Relaxed point defects in NbPd3 (I4/mmm)

Each is one defect in a periodic cell, named by the atoms that it adds and removes. Nearby atoms may have rearranged, and its site needn't be the most stable one. Unless it was free, the lattice is the bulk crystal's, which may come from another functional.

One Pd vacancy (Nb16Pd47), relaxed in r2SCAN:
63
Lattice="7.8015 7.8015 0 0 -7.8015 8.0268 15.6029 -15.6029 16.0536" pbc="T T T"
Nb 3.901 3.901 0
Pd 3.899 1.947 2.007
Pd 5.855 3.902 2.007
Pd 0 -3.899 4.013
Pd 3.901 -3.901 4.013
Nb 5.85 -1.952 4.013
Pd 3.899 0 4.013
Pd 7.801 0 4.013
Nb 9.753 1.952 4.013
Pd 0 -5.852 6.021
Pd 5.855 -3.902 6.02
Pd 7.801 -1.95 6.021
Pd 5.852 0 6.021
Pd 9.751 0 6.021
Pd 11.704 1.947 6.02
Nb 3.901 -7.801 8.027
Pd 5.856 -5.856 8.021
Nb 7.801 -3.901 8.027
Nb 11.702 -3.901 8.027
Pd 9.747 -1.946 8.033
Pd 7.801 -9.751 10.033
Pd 3.899 -9.748 10.034
Pd 5.852 -7.801 10.033
Pd 9.751 -7.801 10.033
Pd 7.801 -5.852 10.033
Pd 11.704 -5.855 10.034
Pd 9.748 -3.899 10.034
Pd 13.656 -3.902 10.034
Pd 11.702 -11.702 12.04
Nb 9.753 -9.753 12.04
Nb 13.677 -9.727 12.04
Pd 11.704 -7.801 12.04
Nb 13.677 -5.876 12.04
Nb 17.529 -5.876 12.04
Pd 15.603 -3.902 12.04
Pd 9.748 -11.704 14.047
Pd 13.656 -11.701 14.047
Pd 11.704 -9.748 14.047
Pd 15.603 -9.72 14.003
Pd 13.684 -7.801 14.003
Pd 17.522 -7.801 14.003
Pd 15.603 -5.883 14.003
Pd 19.502 -5.855 14.047
Pd 9.747 -13.657 16.048
Pd 13.657 -9.747 16.048
Pd 17.549 -9.747 16.048
Nb 15.603 -7.801 16.033
Nb 11.702 -15.603 16.054
Nb 15.603 -15.603 16.074
Pd 13.657 -13.657 16.06
Pd 17.549 -13.657 16.06
Nb 15.603 -11.702 16.054
Pd 21.459 -9.747 16.06
Pd 11.704 -17.55 18.061
Pd 15.603 -17.522 18.105
Pd 13.684 -15.603 18.105
Pd 17.522 -15.603 18.105
Pd 15.603 -13.684 18.105
Pd 17.55 -11.704 18.061
Nb 17.529 -17.529 20.067
Nb 21.452 -13.651 20.067
Pd 17.55 -19.502 22.073
Pd 19.502 -17.55 22.073
